Relaxed structures: amorphous B53Si41P6 oxide

A learned potential made each cell by melting and quenching, and DFT then relaxed it at 0 K.

A cell of the glass, with its volume free (B20O65P2Si15), relaxed in r2SCAN+rVV10:
102
Lattice="11.3494 0 0 0 11.3494 0 0 0 11.3494" pbc="T T T"
O 6.857 7.994 0.02
Si 0.394 6.365 0.143
Si 5.472 7.126 0.087
O 4.102 7.972 0.192
O 10.429 7.301 0.354
B 8.255 3.27 0.92
Si 2.93 2.26 0.981
B 7.46 8.508 1.141
B 10.07 8.342 1.17
O 8.783 8.786 1.236
O 7.008 2.892 1.283
O 4.455 2.536 1.382
O 5.63 6.189 1.414
O 1.981 8.906 1.414
O 1.927 3.398 1.512
O 2.465 0.811 1.628
O 9.361 2.786 1.551
O 0.841 5.791 1.592
O 10.998 8.969 1.951
O 6.601 8.766 2.187
Si 5.761 2.761 2.278
Si 1.867 4.793 2.336
O 3.329 5.464 2.333
B 0.957 8.702 2.284
Si 4.885 5.568 2.689
B 9.543 2.281 2.794
O 10.535 1.373 2.949
O 5.574 4.154 3.073
P 2.493 0.505 3.161
O 5.873 1.508 3.303
O 3.545 10.724 3.33
B 6.671 9.266 3.447
O 1.266 8.26 3.539
O 1.135 11.131 3.463
O 8.744 2.692 3.845
O 1.423 4.555 3.852
O 7.784 9.877 3.924
O 2.73 1.69 4.001
Si 11.14 0.46 4.129
O 5.014 6.436 4.071
O 5.507 9.248 4.181
O 10.139 10.655 4.564
B 5.71 1.416 4.66
O 10.553 7.741 4.671
B 0.487 8.198 4.66
Si 4.429 10.319 4.663
O 7.383 6.948 4.817
B 9.208 3.442 4.901
O 10.479 3.89 4.87
O 5.183 0.289 5.235
Si 0.642 4.317 5.226
P 6.076 6.443 5.227
Si 8.746 10.136 5.176
O 0.177 1.314 5.413
O 6.101 2.404 5.487
O 6.047 4.986 5.779
O 1.012 8.658 5.84
O 3.475 9.76 5.818
O 8.376 3.744 5.934
B 9.84 7.793 5.865
O 0.582 5.708 6.033
B 1.222 1.842 6.132
O 9.014 8.848 6.105
O 1.374 3.196 6.151
Si 6.794 3.628 6.23
O 8.12 11.295 6.162
O 5.373 7.234 6.371
Si 2.41 8.826 6.614
O 3.05 7.36 6.836
O 1.91 0.955 6.918
O 10.034 6.901 6.881
B 11.089 6.052 7.058
B 4.254 6.836 7.146
B 7.215 11.157 7.159
O 6.618 9.895 7.31
O 6.567 3.427 7.815
B 2.803 1.099 7.94
O 6.876 0.768 8.028
O 4.367 5.828 8.03
O 2.02 9.435 8.044
B 5.688 9.353 8.026
O 3.404 2.307 8.172
O 0.004 5.574 8.298
O 4.789 8.806 8.655
O 3.093 0.069 8.799
Si 6.776 2.166 8.823
B 2.582 10.161 9.048
O 9.679 4.138 9.114
B 10.747 4.97 9.343
B 4.63 5.469 9.311
O 8.164 2.394 9.602
Si 3.99 2.723 9.629
O 5.492 2.11 9.802
O 4.087 4.318 9.808
B 8.795 3.565 9.975
O 5.43 6.233 10.1
O 2.545 9.715 10.335
O 11.28 5.119 10.588
O 2.932 2.166 10.73
O 1.631 7.202 10.833
O 8.495 4.093 11.195
Si 2.575 8.447 11.331

A cell of the glass, with its volume free (B18O62P2Si15), relaxed in r2SCAN+rVV10:
97
Lattice="10.9686 0 0 0 10.9686 0 0 0 10.9686" pbc="T T T"
O 4.405 4.554 0.123
B 9.884 7.386 0.118
O 8.309 10.925 0.112
O 5.98 0.321 0.328
O 4.764 7.124 0.342
B 9.176 0.952 0.44
O 4.329 1.989 0.464
O 8.445 3.988 0.526
Si 7.761 5.462 0.561
O 8.836 6.636 0.584
O 0.191 7.206 0.568
Si 3.814 3.406 1.066
O 2.204 3.489 1.161
B 1.566 0.592 1.308
O 2.522 6.377 1.528
O 9.921 0.824 1.588
O 1.739 10.25 1.638
Si 3.934 7.137 1.736
O 6.885 5.465 1.92
Si 0.978 6.76 1.92
O 1.618 1.506 2.311
B 1.637 2.881 2.275
O 3.645 8.63 2.254
O 4.296 3.558 2.606
O 0.189 5.549 2.597
B 9.31 0.534 2.782
Si 2.226 9.242 2.783
O 8.041 1.021 2.938
O 4.829 6.391 2.896
O 1.115 8.069 2.891
O 6.084 2.179 3.142
P 6.266 5.921 3.265
O 1.213 3.514 3.378
O 7.029 7.262 3.55
B 4.98 2.865 3.564
B 6.985 1.354 3.73
B 0.68 4.799 3.698
O 9.921 10.761 3.745
O 8.595 8.882 4.05
O 2.54 9.831 4.243
O 6.329 4.892 4.295
O 1.596 5.599 4.528
B 7.78 7.894 4.519
O 10.404 4.458 4.61
B 9.133 10.017 4.596
O 4.444 2.724 4.811
O 6.791 0.892 5.002
O 1.323 0.517 5.384
B 2.308 10.527 5.369
O 7.719 7.599 5.827
B 1.379 1.75 5.92
O 8.816 10.464 5.856
O 0.161 2.431 5.983
P 10.614 3.88 5.984
Si 1.501 6.042 6.048
Si 7.397 0.144 6.301
Si 4.048 2.695 6.35
O 0.643 7.378 6.4
O 2.486 2.297 6.457
O 3.041 10.273 6.492
O 5.596 6.244 6.601
O 9.259 3.759 6.672
O 2.937 6.246 6.725
O 0.62 4.785 6.792
O 6.336 10.007 6.824
O 4.2 4.077 7.133
Si 7.006 6.873 7.071
O 5.013 1.718 7.227
Si 4.296 5.651 7.345
B 0.771 8.192 7.496
O 7.551 1.172 7.553
O 8.115 5.864 7.661
O 6.886 3.605 7.862
Si 8.329 4.307 7.913
O 2.007 8.443 8.049
Si 2.946 9.761 8.021
Si 6.325 2.105 8.102
O 10.624 8.725 8.06
O 6.634 7.882 8.268
Si 6.024 9.366 8.284
O 4.429 9.406 8.543
O 4.422 6 8.918
O 2.268 10.875 8.987
O 9.153 3.966 9.245
B 10.5 9.091 9.387
O 6.85 10.1 9.444
O 5.962 2.006 9.664
B 1.289 10.944 9.945
O 0.157 10.161 9.951
O 9.646 8.319 10.127
O 6.686 5.609 10.313
B 8.987 3.307 10.447
Si 5.07 5.826 10.375
O 9.34 2.005 10.544
B 7.052 10.764 10.602
B 5.394 1.444 10.802
O 1.427 0.898 10.948

A cell of the glass, with its volume free (B20O65P2Si15), relaxed in r2SCAN+rVV10:
102
Lattice="11.3679 0 0 0 11.3679 0 0 0 11.3679" pbc="T T T"
O 7.677 8.995 0.026
O 2.389 4.693 0.378
O 4.402 6.012 0.438
O 6.9 0.049 0.528
B 1.579 3.588 0.468
B 3.715 4.849 0.637
O 0.415 9.993 0.948
O 2.682 10.553 0.857
O 6.759 4.384 1.041
O 4.401 3.782 1.139
B 1.718 9.619 1.094
Si 7.833 10.206 1.071
O 9.333 10.802 1.158
O 9.527 2.712 1.296
O 4.449 0.593 1.443
B 5.739 3.546 1.394
O 0.695 3.515 1.507
O 2.075 8.37 1.524
O 11.286 7.363 1.713
B 3.597 10.946 1.767
Si 10.779 10.866 1.841
O 11.336 1.01 2.039
O 5.973 2.346 1.988
B 1.261 7.397 2.021
Si 10.886 2.575 2.153
B 4.87 1.569 2.291
O 9.085 6.894 2.439
O 7.471 9.544 2.503
B 10.424 6.734 2.58
O 5.257 8.771 2.576
B 6.596 8.523 2.795
O 1.807 6.485 2.899
O 3.613 10.385 3.04
B 8.086 6.565 3.331
O 6.943 7.315 3.313
O 10.754 10.171 3.34
O 4.171 1.782 3.44
B 4.549 9.503 3.483
O 10.685 3.128 3.644
B 0.947 5.711 3.634
O 10.956 5.994 3.608
O 8.224 5.541 4.203
O 1.344 4.667 4.401
O 9.671 0.735 4.637
P 10.457 10.876 4.713
O 4.871 9.407 4.82
Si 0.198 3.606 4.914
Si 4.279 1.407 4.994
O 5.589 0.498 5.269
O 6.626 4.155 5.3
B 7.779 4.89 5.313
O 7.44 9.978 5.269
O 0.529 11.042 5.325
O 2.964 0.614 5.504
O 0.99 2.327 5.469
O 9.806 9.748 5.576
Si 5.886 10.328 5.671
O 4.411 2.792 5.791
Si 1.449 0.882 5.94
O 10.726 4.266 6.107
B 8.513 9.873 6.105
Si 5.584 3.682 6.436
O 8.489 4.968 6.478
B 9.811 4.991 6.814
O 4.841 4.987 7.069
O 5.765 10.072 7.257
O 8.389 9.853 7.45
O 1.293 0.862 7.551
O 6.207 2.831 7.69
O 10.173 5.688 7.924
B 3.986 4.853 8.132
O 10.886 7.927 8.197
O 3.085 5.834 8.328
O 1.867 8.226 8.292
B 0.609 8.756 8.297
Si 6.993 9.872 8.302
O 0.404 10.113 8.432
B 11.028 6.574 8.478
P 1.426 11.272 8.788
O 4.077 3.747 8.972
O 6.85 8.438 9.022
Si 2.17 6.86 9.136
O 2.777 10.885 9.139
Si 5.583 3.113 9.174
O 0.691 6.175 9.309
O 7.072 11.106 9.32
O 0.599 0.701 9.849
O 6.389 4.348 9.817
O 5.673 1.812 10.137
B 0.549 1.983 10.35
O 10.722 2.628 10.321
Si 6.943 0.843 10.482
O 8.241 1.809 10.493
O 2.928 7.311 10.477
Si 6.735 7.987 10.569
O 8.824 4.379 10.78
O 7.337 6.527 10.85
O 1.64 2.595 10.884
O 5.153 8.054 10.944
Si 7.317 4.939 10.984
Si 9.313 2.865 11.062
B 4.141 7.146 11.086

A cell of the glass, with its volume free (B19O64P3Si14), relaxed in r2SCAN+rVV10:
100
Lattice="10.8932 0 0 0 10.8932 0 0 0 10.8932" pbc="T T T"
O 5.12 0.553 0.108
B 7.623 9.622 0.19
Si 4.553 2.093 0.312
B 9.948 8.686 0.257
O 9.688 2.868 0.391
P 2.874 5.681 0.679
O 10.467 7.561 0.817
O 5.845 2.848 0.908
O 3.993 4.778 0.864
O 9.568 5.376 1.048
O 7.809 10.669 1.048
O 3.157 7.179 1.07
O 3.332 1.976 1.358
O 6.67 5.498 1.413
O 1.604 5.266 1.534
B 9.693 6.642 1.511
Si 6.546 3.899 1.892
Si 9.371 2.553 1.961
B 8.742 10.719 2.064
B 2.675 7.751 2.223
O 9.385 0.987 2.338
O 7.948 3.226 2.308
O 2.796 9.093 2.33
B 5.855 5.749 2.526
O 9.162 6.957 2.72
O 10.558 3.227 2.832
B 1.433 5.777 2.829
O 9.071 9.59 2.752
Si 3.276 1.504 2.895
O 5.377 6.964 2.911
O 5.522 9.625 3.018
O 2.188 0.342 3.135
B 2.023 9.898 3.132
O 5.673 4.513 3.169
O 2.057 6.95 3.156
O 4.759 0.987 3.313
B 5.696 0.021 3.448
Si 8.854 8.257 3.647
O 0.598 5.228 3.737
O 2.857 2.74 3.818
B 10.563 4.218 3.77
Si 5.79 8.229 3.815
O 1.063 9.324 3.884
O 6.883 0.356 4.074
O 7.354 8.123 4.206
O 9.636 4.214 4.773
O 9.829 8.312 4.928
O 7.844 2.647 5.084
B 2.77 3.19 5.096
O 4.897 8.252 5.154
B 9.125 3.062 5.308
Si 0.262 9.183 5.25
Si 7.191 1.199 5.43
O 3.669 4.142 5.478
O 10.779 10.656 5.783
O 1.803 2.706 5.926
O 9.983 2.276 6.046
O 8.259 0.329 6.301
O 5.848 1.33 6.282
O 1.151 8.433 6.362
B 4.948 8.793 6.406
Si 9.793 0.744 6.572
O 4.439 10.057 6.592
B 4.118 4.531 6.693
O 4.928 5.629 6.732
B 1.167 3.131 7.056
O 0.706 4.425 7.121
Si 4.944 0.512 7.33
O 5.531 8.101 7.433
O 9 4.874 7.627
O 3.781 1.534 7.746
O 3.729 3.926 7.873
Si 5.475 6.565 7.927
Si 1.125 7.847 7.856
O 6.835 3.572 7.95
O 10.801 6.78 7.991
O 10.202 0.72 8.134
Si 10.558 5.197 8.069
O 2.543 7.095 8.088
O 1.088 2.316 8.162
P 7.657 4.676 8.43
O 6.982 6.091 8.369
B 3.857 2.704 8.475
B 0.529 1.168 8.627
O 5.808 0.11 8.667
O 0.916 9.011 8.93
B 3.154 6.482 9.136
O 4.503 6.414 9.221
O 1.117 0.406 9.586
O 10.687 4.669 9.595
O 3.999 9.536 9.729
O 4.033 2.674 9.815
B 0.646 10.02 9.799
O 8.113 4.534 9.924
P 5.218 10.298 9.96
O 2.35 5.879 10.11
O 6.435 9.428 10.425
Si 9.557 4.366 10.691
O 8.599 8.693 10.869
O 10.731 9.774 10.876

A cell of the glass, with its volume free (B20O65P2Si15), relaxed in r2SCAN+rVV10:
102
Lattice="10.9613 0 0 0 10.9613 0 0 0 10.9613" pbc="T T T"
O 6.414 2.365 0.245
B 0.422 6.975 0.232
O 1.774 7.168 0.216
O 7.742 8.155 0.191
B 0.435 4.621 0.425
O 4.713 5.137 0.406
O 3.211 9.345 0.523
O 8.033 0.618 0.583
O 10.888 5.841 0.799
Si 4.478 10.296 0.841
B 7.373 1.679 1.069
O 10.103 10.563 1.198
O 5.626 9.289 1.313
B 8.748 10.626 1.314
O 0.708 3.715 1.401
Si 7.038 8.622 1.604
O 3.97 3.032 1.794
Si 4.58 4.527 1.906
O 4.329 0.41 2.043
O 8.079 9.753 2.121
O 7.568 2.152 2.315
O 1.38 0.341 2.391
O 6.091 4.369 2.521
O 0.673 8.748 2.499
Si 0.129 10.279 2.467
O 6.83 7.404 2.631
Si 4.132 1.792 2.84
O 3.684 5.519 2.758
Si 0.434 3.791 3.018
B 1.527 1.426 3.202
Si 6.692 3.095 3.335
O 9.933 4.451 3.271
B 1.615 8.31 3.423
O 0.433 2.229 3.462
O 1.768 6.997 3.644
O 2.762 1.761 3.689
O 5.427 2.164 3.792
O 10.213 10.601 3.791
O 1.565 4.506 3.894
Si 2.666 5.697 4.018
O 2.324 9.25 4.109
Si 6.872 7.105 4.245
Si 8.888 4.791 4.44
O 8.266 6.256 4.428
O 7.735 3.64 4.45
O 5.641 6.325 4.843
O 4.779 9.243 4.942
B 10.506 0.23 4.979
O 7.052 8.562 4.971
O 0.821 0.276 5.421
O 3.415 5.695 5.419
B 6.059 9.373 5.421
Si 3.239 9.485 5.411
O 9.445 0.714 5.724
O 9.847 4.768 5.811
O 3.065 0.022 5.995
B 4.779 5.876 5.962
B 1.864 0.659 6.262
O 6.34 10.345 6.362
O 5.359 4.638 6.49
O 2.847 8.49 6.638
O 9.194 9.572 6.723
B 8.975 10.922 6.746
O 6.711 2.57 6.944
O 3.882 2.541 7.148
O 4.794 6.8 7.105
O 1.714 1.548 7.241
O 9.371 2.928 7.339
Si 5.256 3.289 7.282
P 9.967 4.327 7.26
B 5.614 10.396 7.528
O 9.735 7.453 7.595
O 0.451 4.283 7.689
Si 3.985 8.014 7.717
O 8.362 0.583 7.806
Si 7.997 2.135 7.764
B 9.645 8.839 7.757
B 2.817 2.084 8.04
O 4.979 9.277 7.992
O 9.095 5.239 8.162
O 5.523 0.568 8.271
B 8.928 6.634 8.291
O 2.275 3.218 8.848
B 1.166 3.893 8.926
O 10.056 9.448 8.892
O 3.308 1.117 9.036
O 5.447 3.361 9.038
O 7.903 7.07 9.036
O 3.325 7.773 9.187
B 4.511 0.602 9.253
O 7.871 2.735 9.306
B 10.936 8.88 9.776
O 1.258 9.312 9.773
P 6.617 3.279 9.996
O 0.553 4.388 10.04
B 7.242 7.384 10.17
O 5.964 6.874 10.369
Si 2.476 8.416 10.395
O 4.908 0.094 10.464
O 6.901 4.713 10.486
O 10.514 7.82 10.543
B 5.799 5.604 10.74

A cell of the glass, with its volume free (B18O62P2Si15), relaxed in r2SCAN+rVV10:
97
Lattice="11.3628 0 0 0 11.3628 0 0 0 11.3628" pbc="T T T"
B 0.967 5.501 0.046
O 4.346 7.662 0.236
O 1.971 6.406 0.278
Si 5.902 7.273 0.339
O 6.686 11.056 0.339
O 11.099 5.753 0.535
O 9.557 7.572 0.458
O 6.04 5.742 0.86
O 0.696 9.621 0.856
O 0.45 2.897 0.995
B 10.042 6.422 1.021
O 0.21 0.542 1.112
O 7.731 3.138 1.183
O 6.595 8.271 1.39
B 0.237 10.645 1.592
B 0.038 1.787 1.67
Si 6.203 11.234 1.882
B 6.688 2.667 1.989
O 4.583 11.095 1.995
O 9.398 5.949 2.119
O 6.611 1.365 2.353
O 5.785 3.582 2.41
Si 5.832 5.21 2.376
B 7.249 8.815 2.465
O 7.002 10.133 2.773
O 10.843 1.961 2.897
O 4.45 5.855 2.943
O 11.224 10.354 2.922
O 8.119 8.09 3.222
O 2.271 10.389 3.179
O 3.101 1.511 3.344
O 7.061 5.68 3.306
Si 8.452 6.497 3.31
Si 3.603 11.353 3.263
B 11.169 2.905 3.839
P 0.933 10.492 4.039
O 1.1 3.093 4.228
O 3.585 3.86 4.271
Si 3.662 5.454 4.306
O 10.166 3.665 4.379
O 2.157 6.045 4.426
Si 2.614 2.597 4.455
O 4.447 10.934 4.57
O 9.257 6.192 4.668
O 0.891 0.318 4.893
O 0.812 9.167 4.861
Si 10.069 4.965 5.346
B 4.391 9.885 5.43
B 1.297 6.23 5.489
O 4.529 5.966 5.568
O 3.277 9.113 5.58
O 0.19 5.481 5.693
O 2.92 2.147 5.965
Si 1.812 8.781 6.135
O 5.525 9.561 6.103
O 6.625 5.176 6.375
O 1.572 7.22 6.401
B 5.377 5.685 6.591
O 9.221 4.552 6.66
B 2.504 1.498 7.061
O 2.694 0.136 7.17
Si 7.812 4.743 7.411
O 1.412 9.555 7.495
Si 5.61 9.083 7.637
O 6.922 8.16 7.764
O 4.945 5.921 7.875
B 1.729 10.818 7.885
O 7.381 3.317 8.024
O 1.873 2.172 8.084
O 4.318 8.225 8.108
B 4.175 6.899 8.444
O 6.116 1.379 8.468
O 5.631 10.423 8.537
O 7.942 5.849 8.576
B 6.466 0.096 8.778
O 1.078 0.086 8.919
B 6.866 2.45 8.893
Si 7.603 7.359 8.991
B 1.232 1.463 9.076
O 8.952 8.156 9.332
O 7.711 11.23 9.34
O 3.318 6.572 9.439
O 0.735 2.043 10.179
O 11.288 8.785 10.168
O 7.051 2.573 10.273
O 6.593 7.402 10.254
Si 9.75 8.637 10.632
O 2.241 8.796 10.616
O 9.379 3.624 10.682
O 1.203 4.352 10.695
Si 2.97 7.361 10.815
Si 8.091 11.198 10.904
B 0.762 3.104 11.032
B 0.969 9.117 10.976
P 8.342 2.733 11.171
O 9.148 10.034 11.216
O 8.82 1.239 11.355
